Relaxed structures from a DFT study of Sn(OtBu)4 adsorbed on hydroxylated α-Al2O3(0001), with 15.3 bridging OH per nm²

They can include metastable forms and reference structures, such as a clean host or a free molecule. Learned potentials proposed many of the starting structures, and made any amorphous part.

The free adsorbate (C16H36O4Sn), relaxed in r2SCAN+rVV10:
57
C16H36O4Sn
Sn 0.001 -0.001 0.001
C -0.282 -1.478 -2.861
C 0.896 -0.51 -2.817
C 2.202 -1.258 -2.575
C 0.966 0.306 -4.102
O 0.711 0.461 -1.767
H -0.185 -2.169 -3.701
H -1.221 -0.933 -2.967
H -0.325 -2.079 -1.947
H 3.033 -0.551 -2.531
H 2.157 -1.806 -1.631
H 2.397 -1.97 -3.38
H 1.142 -0.343 -4.962
H 1.779 1.03 -4.039
H 0.032 0.848 -4.255
C 1.767 2.884 2.534
C 1.677 2.188 1.181
C 2.828 1.203 1.009
C 1.662 3.207 0.046
O 0.416 1.491 1.203
H 2.682 3.474 2.605
H 1.762 2.146 3.338
H 0.912 3.547 2.669
H 3.791 1.716 1.067
H 2.778 0.715 0.03
H 2.796 0.437 1.785
H 2.587 3.788 0.032
H 1.555 2.701 -0.916
H 0.825 3.895 0.176
C 1.462 -3.429 1.994
C 0.304 -2.523 1.596
C -0.128 -1.658 2.775
C -0.869 -3.341 1.067
O 0.821 -1.702 0.53
H 2.301 -2.832 2.356
H 1.797 -4.006 1.131
H 1.159 -4.122 2.781
H -0.45 -2.277 3.615
H 0.697 -1.024 3.106
H -0.972 -1.018 2.498
H -1.678 -2.681 0.746
H -1.255 -4.012 1.838
H -0.549 -3.943 0.215
C -2.997 1.39 1.459
C -2.876 0.844 0.04
C -2.418 1.935 -0.922
C -4.196 0.241 -0.424
O -1.942 -0.254 0.039
H -2.036 1.782 1.798
H -3.311 0.595 2.138
H -3.735 2.194 1.505
H -2.268 1.524 -1.922
H -3.158 2.735 -0.983
H -1.479 2.383 -0.582
H -4.488 -0.572 0.241
H -4.092 -0.16 -1.434
H -4.986 0.994 -0.424

A slab (Al49C16H57O88Sn), relaxed in r2SCAN+rVV10 with the first 35 atoms held:
211
Lattice="12.5758 0 0 -6.2879 10.891 0 0 0 31" pbc="T T F"
Al 0.001 0 5
Al 8.085 1.556 5
Al 3.594 3.112 5
Al -0.897 4.668 5
Al 7.187 6.224 5
Al 2.696 7.78 5
Al -1.796 9.335 5
O 11.002 0.59 5.137
O 1.299 1.069 5.137
O 3.871 1.453 5.137
O 6.511 2.146 5.137
O 9.383 2.625 5.137
O -0.621 3.009 5.137
O 2.019 3.702 5.137
O 4.892 4.181 5.137
O 7.464 4.565 5.137
O -2.472 5.258 5.137
O 0.401 5.737 5.137
O 2.972 6.121 5.137
O 5.612 6.814 5.137
O -4.091 7.293 5.137
O -1.519 7.677 5.137
O 1.121 8.369 5.137
O 3.994 8.848 5.137
O 6.565 9.233 5.137
O -3.37 9.925 5.137
O -0.498 10.404 5.137
O 2.074 10.789 5.137
Al 5.391 1.038 6.002
Al 0.899 2.594 6.002
Al 8.984 4.149 6.002
Al 4.492 5.705 6.002
Al 0.001 7.261 6.002
Al -4.49 8.817 6.002
Al 3.594 10.373 6.002
Al 2.696 0.519 6.281
Al 10.78 2.075 6.281
Al 6.289 3.631 6.281
Al 1.797 5.187 6.281
Al -2.694 6.742 6.281
Al 5.391 8.298 6.281
Al 0.899 9.854 6.28
O 4.276 0.065 7.28
O 6.789 0.559 7.278
O 9.598 0.932 7.279
O -0.216 1.621 7.281
O 2.297 2.115 7.277
O 5.107 2.489 7.279
O 7.868 3.176 7.281
O 10.382 3.67 7.277
O 0.615 4.044 7.278
O 3.377 4.733 7.279
O 5.891 5.227 7.278
O 8.699 5.6 7.279
O -1.114 6.288 7.28
O 1.4 6.783 7.279
O 4.208 7.156 7.28
O 6.97 7.845 7.281
O -3.092 8.338 7.278
O -0.282 8.712 7.278
O 2.479 9.4 7.281
O 4.993 9.894 7.279
O -4.775 10.268 7.279
Al 8.085 1.553 8.15
Al 3.595 3.111 8.15
Al -0.897 4.665 8.15
Al -1.795 9.333 8.149
Al 7.188 6.222 8.151
Al 2.697 7.778 8.153
Al -6.285 10.89 8.152
Al 5.386 1.037 8.612
Al 0.897 2.593 8.611
Al 8.979 4.149 8.61
Al 4.489 5.706 8.612
Al -0.001 7.261 8.61
Al -4.493 8.818 8.612
Al 3.592 10.372 8.612
O 8.361 0.12 9.464
O 11.186 0.477 9.469
O 1.112 0.964 9.467
O 3.866 1.675 9.463
O 6.694 2.032 9.469
O 9.198 2.519 9.466
O -0.623 3.231 9.463
O 2.203 3.59 9.467
O 4.704 4.077 9.462
O 7.461 4.787 9.464
O -2.289 5.143 9.466
O 0.214 5.631 9.464
O 2.97 6.344 9.465
O 5.795 6.7 9.471
O 8.297 7.184 9.463
O -1.518 7.899 9.459
O 1.304 8.257 9.47
O 3.808 8.743 9.468
O 6.564 9.455 9.466
O -3.187 9.814 9.468
O -0.683 10.298 9.466
Al 2.696 0.516 10.396
Al 10.782 2.073 10.385
Al 6.286 3.629 10.385
Al 1.797 5.185 10.388
Al -2.692 6.739 10.379
Al 5.391 8.296 10.39
Al 0.9 9.851 10.389
Al 12.554 0.019 10.722
Al 8.065 1.572 10.719
Al 3.568 3.128 10.718
Al -0.92 4.688 10.721
Al 7.165 6.243 10.724
Al 2.673 7.798 10.725
Al -1.816 9.352 10.718
O 6.941 0.442 11.611
O 9.606 1.099 11.57
O -0.42 1.544 11.629
O 2.449 1.997 11.61
H 0.334 2.158 11.636
O 5.109 2.661 11.56
O 7.671 3.098 11.622
O -2.042 3.554 11.614
H 8.423 3.715 11.639
O 0.621 4.211 11.564
O 3.172 4.65 11.629
O 6.042 5.109 11.614
H 3.924 5.266 11.65
O 8.707 5.762 11.566
O -1.323 6.207 11.624
O 1.547 6.665 11.61
O 4.215 7.322 11.572
O 6.767 7.765 11.632
O -2.95 8.216 11.585
H 7.52 8.381 11.647
O -0.279 8.88 11.576
O 2.272 9.32 11.63
O 5.143 9.778 11.614
O -4.774 10.442 11.579
O -2.217 10.869 11.63
H 4.819 0.599 11.657
H -0.571 6.824 11.652
H 3.026 9.934 11.654
H 7.33 0.146 12.438
H -1.631 3.266 12.433
H 6.439 4.819 12.439
H 1.93 6.384 12.444
H -2.588 7.934 12.427
H 5.546 9.495 12.438
H 9.779 1.364 12.473
H 2.805 1.74 12.466
H 5.228 2.944 12.466
H 0.786 4.457 12.474
H 8.888 6.018 12.47
H 4.376 7.589 12.476
H -0.123 9.165 12.477
H -4.631 10.734 12.479
H 6.828 2.283 13.631
H -3.225 9.695 13.688
H 0.984 2.489 13.985
H 2.326 3.642 14.013
H -1.416 7.853 14.043
H 5.44 1.291 14.074
H -4.432 8.488 14.17
C 6.135 2.054 14.445
C -3.753 9.262 14.54
H 8.32 0.362 14.585
C 1.513 3.216 14.606
H -2.645 6.715 14.635
H 5.56 2.953 14.692
H 0.815 4.014 14.877
C -1.974 7.528 14.924
H -4.353 10.047 15.009
H 0.568 10.373 15.079
C 7.58 0.242 15.383
O 2.946 1.515 15.389
H 8.625 2.805 15.374
C -2.75 8.691 15.535
H -1.253 7.138 15.644
C 6.878 1.565 15.677
O -1.74 9.675 15.835
C 2.052 2.546 15.865
H 0.394 1.178 16.029
C 7.878 2.615 16.148
H 3.651 3.97 16.154
H 1.81 10.773 16.274
H 7.361 3.549 16.373
Sn 4.196 0.564 16.576
H -4.203 7.487 16.595
C 0.916 1.905 16.655
C 2.816 3.551 16.719
O 5.964 1.389 16.776
C -3.45 8.247 16.814
H 0.194 2.66 16.975
H 2.165 4.371 17.031
H 8.385 2.273 17.051
H -3.95 9.091 17.297
H 1.301 1.4 17.543
H -2.729 7.828 17.518
H 3.203 3.076 17.626
O 3.408 0.518 18.373
H -0.302 10.481 18.624
H -1.486 9.223 19.046
H 5.509 2 19.186
C -1.032 10.16 19.373
C 4.185 0.336 19.577
C 4.818 1.668 19.964
H 4.043 2.425 20.095
H -3.569 9.834 20.331
H -0.491 9.976 20.303
C -3.111 10.778 20.628
H 2.39 0.635 20.733
H 5.371 1.576 20.901
H -2.624 10.643 21.596

A slab (Al49C16H57O88Sn), relaxed in r2SCAN+rVV10 with the first 35 atoms held:
211
Lattice="12.5758 0 0 -6.2879 10.891 0 0 0 31" pbc="T T F"
Al 0.001 0 5
Al 8.085 1.556 5
Al 3.594 3.112 5
Al -0.897 4.668 5
Al 7.187 6.224 5
Al 2.696 7.78 5
Al -1.796 9.335 5
O 11.002 0.59 5.137
O 1.299 1.069 5.137
O 3.871 1.453 5.137
O 6.511 2.146 5.137
O 9.383 2.625 5.137
O -0.621 3.009 5.137
O 2.019 3.702 5.137
O 4.892 4.181 5.137
O 7.464 4.565 5.137
O -2.472 5.258 5.137
O 0.401 5.737 5.137
O 2.972 6.121 5.137
O 5.612 6.814 5.137
O -4.091 7.293 5.137
O -1.519 7.677 5.137
O 1.121 8.369 5.137
O 3.994 8.848 5.137
O 6.565 9.233 5.137
O -3.37 9.925 5.137
O -0.498 10.404 5.137
O 2.074 10.789 5.137
Al 5.391 1.038 6.002
Al 0.899 2.594 6.002
Al 8.984 4.149 6.002
Al 4.492 5.705 6.002
Al 0.001 7.261 6.002
Al -4.49 8.817 6.002
Al 3.594 10.373 6.002
Al 2.696 0.519 6.281
Al 10.78 2.075 6.281
Al 6.289 3.631 6.281
Al 1.797 5.187 6.281
Al -2.694 6.743 6.282
Al 5.391 8.299 6.281
Al 0.899 9.854 6.28
O 4.274 0.067 7.281
O 6.788 0.56 7.277
O 9.599 0.934 7.277
O -0.216 1.622 7.281
O 2.297 2.116 7.279
O 5.106 2.49 7.279
O 7.869 3.178 7.281
O 10.382 3.671 7.279
O 0.614 4.045 7.279
O 3.377 4.733 7.281
O 5.891 5.226 7.279
O 8.699 5.601 7.28
O -1.115 6.289 7.281
O 1.399 6.782 7.278
O 4.208 7.156 7.279
O 6.97 7.845 7.282
O -3.092 8.338 7.279
O -0.284 8.712 7.278
O 2.479 9.4 7.279
O 4.992 9.894 7.278
O -4.775 10.268 7.279
Al 8.086 1.554 8.149
Al 2.696 7.778 8.149
Al 0.002 -0.001 8.151
Al 3.594 3.111 8.152
Al -0.897 4.667 8.152
Al 7.188 6.222 8.153
Al -1.795 9.335 8.15
Al 5.387 1.04 8.611
Al 0.896 2.595 8.612
Al 8.98 4.151 8.613
Al 4.489 5.706 8.612
Al -0.004 7.261 8.611
Al -4.494 8.818 8.613
Al 3.592 10.373 8.61
O 8.361 0.122 9.456
O 11.186 0.478 9.468
O 1.112 0.965 9.465
O 3.868 1.679 9.465
O 6.694 2.037 9.468
O 9.197 2.521 9.467
O -0.623 3.232 9.466
O 2.202 3.592 9.469
O 4.705 4.078 9.469
O 7.463 4.789 9.469
O -2.29 5.146 9.471
O 0.213 5.631 9.465
O 2.969 6.344 9.462
O 5.796 6.701 9.469
O 8.3 7.189 9.47
O -1.52 7.9 9.466
O 1.302 8.258 9.467
O 3.807 8.743 9.464
O 6.563 9.456 9.464
O -3.189 9.813 9.47
O -0.685 10.298 9.459
Al 2.695 0.519 10.388
Al 10.781 2.073 10.389
Al 6.288 3.63 10.39
Al 1.796 5.186 10.388
Al -2.692 6.742 10.395
Al 5.389 8.296 10.388
Al 0.899 9.853 10.382
Al 12.553 0.019 10.72
Al 8.065 1.576 10.716
Al 3.57 3.135 10.724
Al -0.922 4.687 10.722
Al 7.166 6.245 10.725
Al 2.673 7.799 10.717
Al -1.816 9.355 10.72
O 6.937 0.441 11.585
H 4.828 0.612 11.627
O 9.603 1.096 11.566
O -0.422 1.54 11.631
O 2.439 2.004 11.605
O 5.11 2.658 11.574
O 7.663 3.094 11.635
O -2.047 3.554 11.611
O 0.618 4.214 11.573
O 3.168 4.655 11.633
O 6.041 5.112 11.614
O 8.704 5.774 11.58
O -1.318 6.208 11.627
O 1.544 6.668 11.601
H -0.565 6.823 11.644
O 4.212 7.323 11.567
O 6.761 7.767 11.627
O -2.931 8.225 11.622
H 7.508 8.389 11.642
O -0.278 8.889 11.582
O 2.274 9.324 11.619
O 5.14 9.778 11.612
H 3.028 9.939 11.643
O -4.772 10.438 11.573
O -2.211 10.885 11.614
H 0.33 2.156 11.651
H 8.417 3.708 11.658
H 3.919 5.273 11.653
H 7.317 0.154 12.419
H -1.654 3.272 12.44
H 6.438 4.831 12.442
H 1.928 6.396 12.438
H -2.517 7.958 12.448
H 5.538 9.489 12.437
H 9.777 1.335 12.476
H 2.8 1.741 12.455
H 5.268 2.925 12.48
H 0.772 4.499 12.474
H 8.865 6.062 12.479
H 4.374 7.572 12.477
H -0.152 9.198 12.481
H -4.639 10.73 12.475
H -4.2 8.683 13.735
H 3.209 0.092 13.768
H 2.35 8.227 13.775
H 7.054 1.901 13.9
H -0.027 7.344 13.879
H 5.528 1.034 14.114
H 7.07 0.23 14.487
C 6.527 1.181 14.534
H 2.911 6.711 14.54
H 1.744 0.638 14.652
H 0.463 5.874 14.733
C 2.549 7.727 14.726
C 2.756 0.232 14.754
C -4.487 8.804 14.78
H 7.059 9.169 14.812
C 0.176 6.921 14.864
H 3.355 0.957 15.312
H -4.451 7.83 15.273
H 3.333 8.278 15.25
H -0.752 6.937 15.445
O -2.239 9.183 15.387
H 6.357 3.773 15.508
C -3.551 9.781 15.481
H 4.776 2.971 15.589
C 1.281 7.694 15.575
O 0.905 9.083 15.714
C 6.454 1.663 15.975
H 8.485 2.419 16.027
C 5.768 3.024 16.042
Sn -0.752 9.724 16.548
H 8.316 0.737 16.555
C 7.85 1.725 16.584
O 5.639 0.782 16.778
H 1.908 6.058 16.843
C 1.568 7.091 16.944
C -3.96 9.966 16.937
H -4.981 10.35 17.001
H 5.658 3.341 17.08
H 2.349 7.662 17.449
H -3.31 10.693 17.434
H -3.902 9.021 17.479
H 7.798 2.06 17.621
H 0.671 7.1 17.569
O -1.094 8.89 18.289
H 0.889 10.722 18.763
H 4.8 0.521 19.197
H 1.43 9.08 19.177
C 0.781 9.903 19.48
C -0.67 9.441 19.551
C -1.583 10.604 19.926
H -2.622 10.271 19.951
H -0.171 7.465 20.263
C -0.818 8.296 20.547
H 1.119 10.27 20.451
H -1.849 7.943 20.559
H 4.965 0.108 20.911
H -0.548 8.623 21.553

A slab (Al49C16H57O88Sn), relaxed in r2SCAN+rVV10 with the first 35 atoms held:
211
Lattice="12.5758 0 0 -6.2879 10.891 0 0 0 31" pbc="T T F"
Al 0.001 0 5
Al 8.085 1.556 5
Al 3.594 3.112 5
Al -0.897 4.668 5
Al 7.187 6.224 5
Al 2.696 7.78 5
Al -1.796 9.335 5
O 11.002 0.59 5.137
O 1.299 1.069 5.137
O 3.871 1.453 5.137
O 6.511 2.146 5.137
O 9.383 2.625 5.137
O -0.621 3.009 5.137
O 2.019 3.702 5.137
O 4.892 4.181 5.137
O 7.464 4.565 5.137
O -2.472 5.258 5.137
O 0.401 5.737 5.137
O 2.972 6.121 5.137
O 5.612 6.814 5.137
O -4.091 7.293 5.137
O -1.519 7.677 5.137
O 1.121 8.369 5.137
O 3.994 8.848 5.137
O 6.565 9.233 5.137
O -3.37 9.925 5.137
O -0.498 10.404 5.137
O 2.074 10.789 5.137
Al 5.391 1.038 6.002
Al 0.899 2.594 6.002
Al 8.984 4.149 6.002
Al 4.492 5.705 6.002
Al 0.001 7.261 6.002
Al -4.49 8.817 6.002
Al 3.594 10.373 6.002
Al 2.696 0.519 6.28
Al 10.78 2.075 6.281
Al 6.289 3.631 6.281
Al 1.797 5.187 6.281
Al -2.694 6.743 6.28
Al 5.39 8.299 6.281
Al 0.899 9.854 6.281
O 4.276 0.066 7.279
O 6.79 0.56 7.279
O 9.598 0.933 7.28
O -0.216 1.622 7.28
O 2.298 2.116 7.278
O 5.108 2.49 7.278
O 7.868 3.177 7.282
O 10.382 3.67 7.278
O 0.615 4.045 7.279
O 3.377 4.733 7.281
O 5.89 5.227 7.278
O 8.699 5.6 7.278
O -1.114 6.288 7.281
O 1.399 6.782 7.279
O 4.207 7.156 7.28
O 6.969 7.845 7.279
O -3.092 8.339 7.277
O -0.282 8.712 7.279
O 2.479 9.4 7.281
O 4.992 9.894 7.278
O -4.775 10.268 7.279
Al 3.595 3.11 8.149
Al 7.187 6.223 8.148
Al -1.794 9.334 8.149
Al 0.001 0 8.152
Al 8.087 1.554 8.153
Al -0.897 4.666 8.152
Al 2.696 7.777 8.153
Al 5.389 1.039 8.611
Al 0.897 2.595 8.612
Al 8.98 4.15 8.61
Al 4.487 5.706 8.613
Al -0.001 7.26 8.612
Al -4.495 8.819 8.609
Al 3.592 10.373 8.612
O 8.361 0.12 9.465
O 11.187 0.478 9.468
O 1.112 0.963 9.464
O 3.872 1.677 9.459
O 6.695 2.033 9.473
O 9.196 2.52 9.468
O -0.622 3.232 9.465
O 2.202 3.591 9.47
O 4.707 4.076 9.466
O 7.461 4.788 9.463
O -2.289 5.145 9.466
O 0.213 5.63 9.469
O 2.97 6.343 9.467
O 5.795 6.702 9.467
O 8.296 7.19 9.458
O -1.521 7.9 9.461
O 1.306 8.257 9.468
O 3.807 8.744 9.468
O 6.563 9.457 9.464
O -3.186 9.812 9.466
O -0.684 10.301 9.465
Al 2.698 0.517 10.382
Al 10.782 2.073 10.385
Al 6.291 3.63 10.389
Al 1.794 5.182 10.399
Al -2.696 6.742 10.378
Al 5.391 8.299 10.388
Al 0.899 9.852 10.385
Al 12.557 0.022 10.724
Al 8.065 1.574 10.727
Al 3.575 3.131 10.717
Al -0.922 4.687 10.724
Al 7.163 6.246 10.716
Al 2.674 7.797 10.724
Al -1.819 9.355 10.721
O 6.944 0.443 11.619
O 9.61 1.095 11.564
O -0.421 1.544 11.63
O 2.448 1.994 11.587
H 0.327 2.166 11.647
O 5.114 2.656 11.572
O 7.67 3.1 11.634
O -2.051 3.555 11.607
H 8.428 3.709 11.632
O 0.611 4.22 11.586
O 3.174 4.65 11.63
O 6.041 5.112 11.609
O 8.705 5.778 11.557
O -1.323 6.212 11.626
O 1.548 6.666 11.606
H -0.569 6.825 11.63
O 4.216 7.323 11.57
O 6.764 7.766 11.627
O -2.943 8.221 11.609
H 7.518 8.38 11.649
O -0.276 8.883 11.562
O 2.274 9.32 11.631
O 5.144 9.781 11.613
H 3.03 9.933 11.646
O -4.766 10.433 11.566
O -2.219 10.875 11.628
H 4.82 0.6 11.656
H 3.924 5.269 11.65
H 7.354 0.141 12.434
H 2.821 1.713 12.425
H -1.666 3.274 12.441
H 6.432 4.839 12.442
H -2.546 7.912 12.428
H 5.543 9.492 12.437
H 9.81 1.333 12.469
H 5.266 2.928 12.476
H 0.722 4.475 12.505
H 8.856 6.069 12.456
H 1.908 6.384 12.45
H 4.382 7.58 12.476
H -0.122 9.15 12.467
H -4.587 10.678 12.474
H 0.187 7.324 13.728
H 2.391 3.605 13.773
H 8.511 4.457 13.784
H 1.162 2.354 14.014
H -2.445 5.065 14.091
H -1.743 9.01 14.069
H 9.271 2.115 14.347
H 1.28 8.604 14.28
C 1.981 2.895 14.495
C 9.165 4.847 14.566
C 0.653 7.77 14.607
H 10.908 2.736 14.676
H 2.765 2.18 14.763
H -0.66 10.216 14.779
H 8.754 5.779 14.962
C -1.269 9.334 14.996
C 9.927 2.534 15.116
H 1.307 7.018 15.06
O 0.442 4.504 15.261
H 7.271 3.098 15.557
H 2.986 5.152 15.643
C -0.416 8.219 15.594
C 1.48 3.611 15.739
C 9.31 3.815 15.672
H -2.057 9.62 15.694
O -1.341 7.14 15.841
H 10.051 1.794 15.909
H 0.095 2.042 16.279
C 7.953 3.518 16.301
C 2.596 4.437 16.371
Sn -0.816 5.371 16.506
C 0.911 2.605 16.734
H 3.418 3.793 16.692
O -2.453 4.319 16.745
H 7.516 4.434 16.701
H 0.903 9.517 16.716
C 0.216 8.687 16.901
H 1.684 1.899 17.045
H 8.065 2.802 17.116
H 2.227 4.979 17.245
H 0.777 7.878 17.376
H 0.543 3.107 17.632
H -0.553 9.026 17.597
O 0.018 5.487 18.28
H -2.658 6.032 18.62
H -1.654 7.446 19.016
H -1.818 3.714 19.135
C -1.957 6.452 19.348
C -0.738 5.549 19.508
C -1.164 4.138 19.9
H -0.287 3.497 20.008
H 0.532 7.135 20.236
H -2.489 6.551 20.296
C 0.227 6.13 20.534
H 1.118 5.505 20.603
H -1.703 4.146 20.849
H -0.242 6.182 21.518

The free adsorbate (C16H36O4Sn), relaxed in r2SCAN+rVV10:
57
C16H36O4Sn
Sn 0.126 -0.084 0.028
C 1.843 2.829 -1.385
C 2.472 1.496 -0.994
C 2.417 0.52 -2.163
C 3.909 1.69 -0.525
O 1.773 0.969 0.151
H 2.406 3.303 -2.192
H 1.828 3.502 -0.527
H 0.818 2.673 -1.728
H 2.797 -0.458 -1.867
H 1.387 0.398 -2.518
H 3.008 0.891 -3.003
H 4.52 2.124 -1.319
H 4.341 0.732 -0.234
H 3.932 2.357 0.338
C -0.812 -0.842 4.076
C 0.138 -0.299 3.016
C 1.298 -1.261 2.791
C 0.651 1.084 3.403
O -0.661 -0.184 1.821
H -0.306 -0.931 5.039
H -1.183 -1.825 3.782
H -1.665 -0.171 4.191
H 1.864 -1.41 3.713
H 1.993 -0.865 2.043
H 0.93 -2.23 2.449
H 1.223 1.041 4.333
H 1.297 1.482 2.618
H -0.189 1.767 3.546
C 0.545 -4.124 -1.174
C -0.212 -2.801 -1.208
C -1.491 -2.897 -0.385
C -0.521 -2.391 -2.644
O 0.688 -1.842 -0.626
H 0.775 -4.399 -0.144
H 1.482 -4.031 -1.724
H -0.049 -4.92 -1.626
H -2.151 -3.675 -0.775
H -1.259 -3.128 0.657
H -2.044 -1.953 -0.417
H -1.032 -1.426 -2.662
H -1.16 -3.13 -3.133
H 0.407 -2.305 -3.213
C -3.359 0.694 -0.105
C -2.285 1.536 -0.785
C -1.781 2.623 0.158
C -2.815 2.149 -2.075
O -1.201 0.679 -1.202
H -2.964 0.231 0.802
H -3.706 -0.089 -0.782
H -4.216 1.311 0.173
H -0.989 3.206 -0.316
H -2.591 3.303 0.43
H -1.395 2.183 1.082
H -3.134 1.363 -2.76
H -2.034 2.735 -2.562
H -3.665 2.802 -1.871
